Relaxed crystal structures

YbAu2In (Fm-3m), relaxed in r2SCAN:
{"group": "Fm-3m", "cell": {"a": 6.944}, "sites": [["Yb", "4a", 0, 0, 0], ["Au", "8c", 0.25, 0.25, 0.25], ["In", "4b", 0.5, 0.5, 0.5]]}

MgIr2In (Fm-3m), relaxed in r2SCAN:
{"group": "Fm-3m", "cell": {"a": 6.314}, "sites": [["Mg", "4a", 0, 0, 0], ["Ir", "8c", 0.25, 0.25, 0.25], ["In", "4b", 0.5, 0.5, 0.5]]}

Rh2ZnIn (Fm-3m), relaxed in r2SCAN:
{"group": "Fm-3m", "cell": {"a": 6.201}, "sites": [["Zn", "4a", 0, 0, 0], ["Rh", "8c", 0.25, 0.25, 0.25], ["In", "4b", 0.5, 0.5, 0.5]]}

Rh2CdIn (P4/mmm), relaxed in r2SCAN:
{"group": "P4/mmm", "cell": {"a": 3.192, "c": 6.406}, "sites": [["Cd", "1a", 0, 0, 0], ["In", "1b", 0, 0, 0.5], ["Rh", "2h", 0.5, 0.5, 0.2571]]}

Rh2CdIn (P4/mmm), relaxed in r2SCAN:
{"group": "P4/mmm", "cell": {"a": 4.517, "c": 3.194}, "sites": [["Cd", "1a", 0, 0, 0], ["In", "1c", 0.5, 0.5, 0], ["Rh", "2e", 0, 0.5, 0.5]]}

Rh2CdIn (R-3m), relaxed in r2SCAN:
{"group": "R-3m", "cell": {"a": 4.518, "c": 22.141}, "sites": [["Cd", "6c", 0, 0, 0.127], ["In", "6c", 0, 0, 0.377], ["Rh", "3a", 0, 0, 0], ["Rh", "3b", 0, 0, 0.5], ["Rh", "6c", 0, 0, 0.2535]]}
